Relaxed structures from a DFT study of the aqueous cleavage of the Zn-O bond of Zn(OH)(H2O)2-OZn(OH)(H2O)2 (a cluster model of an oxide of In, Ga, Zn or Sn, such as IGZO or ITO) by acid hydrolysis with H3O⁺; 3 further explicit waters, hydrolysis

They can include metastable forms and fragments. Learned potentials proposed many of the starting structures.

The reactants' complex (19 H, 11 O and 2 Zn atoms, charge +1, singlet), relaxed in B3LYP-D4 in a continuum of water:
32
pbc="F F F"
O -2.075 1.213 2.929
Zn -0.808 0.749 1.378
O -2.135 0.244 -0.055
O 0.435 2.197 1.023
O 0.302 -0.842 1.637
Zn 1.855 -0.873 0.4
O 2.646 -2.612 0.341
O 1.171 -0.342 -1.467
O 2.677 0.93 0.893
O 0.491 2.275 -1.586
O 0.301 -3.816 -0.093
O -2.187 2.073 -1.999
O -1.069 -1.875 -1.383
H -1.657 1.31 3.801
H -2.23 0.942 -0.765
H -1.818 -0.571 -0.526
H -1.528 -2.242 -2.153
H 0.297 2.997 1.549
H 3.266 -2.697 -0.397
H 0.325 -0.837 -1.609
H 0.952 0.623 -1.57
H 3.167 0.922 1.73
H 1.873 1.545 1.031
H 0.502 2.393 -0.585
H -2.817 0.598 3.061
H 1.116 2.917 -1.954
H 1.229 -3.452 0.03
H 0.408 -4.644 -0.585
H -1.221 2.284 -1.951
H -2.644 2.9 -1.783
H -0.624 -2.643 -0.927
H -0.2 -1.668 1.585

The products' complex (19 H, 11 O and 2 Zn atoms, charge +1, singlet), relaxed in B3LYP-D4 in a continuum of water:
32
pbc="F F F"
O 2.022 0.544 -0.518
Zn 2.102 -0.274 1.218
O 0.562 0.39 2.331
O 3.834 0.078 2.244
O 1.918 -2.264 1.223
Zn -1.194 -1.448 -0.35
O -1.558 -0.212 1.115
O -0.057 -0.401 -1.707
O -0.202 -3.032 0.134
O -3.212 0.884 -2.307
O 0.713 2.887 -0.446
O -2.912 -1.593 -1.449
O -1.951 2.083 -0.246
H 2.846 0.485 -1.023
H 0.566 1.352 2.456
H -0.348 0.154 1.869
H 4.112 1.008 2.296
H 3.859 -0.257 3.157
H -2.264 -0.514 1.704
H 0.797 -0.026 -1.287
H -0.545 0.365 -2.048
H 0.006 -3.584 -0.634
H 1.031 -2.619 0.764
H -2.75 1.056 -3.142
H 1.957 -2.668 2.104
H -2.707 1.393 -1.612
H 0.942 3.396 -1.237
H 1.259 2.055 -0.502
H -2.867 -2.219 -2.189
H -3.079 -0.685 -1.853
H -1.026 2.4 -0.376
H -1.853 1.266 0.313
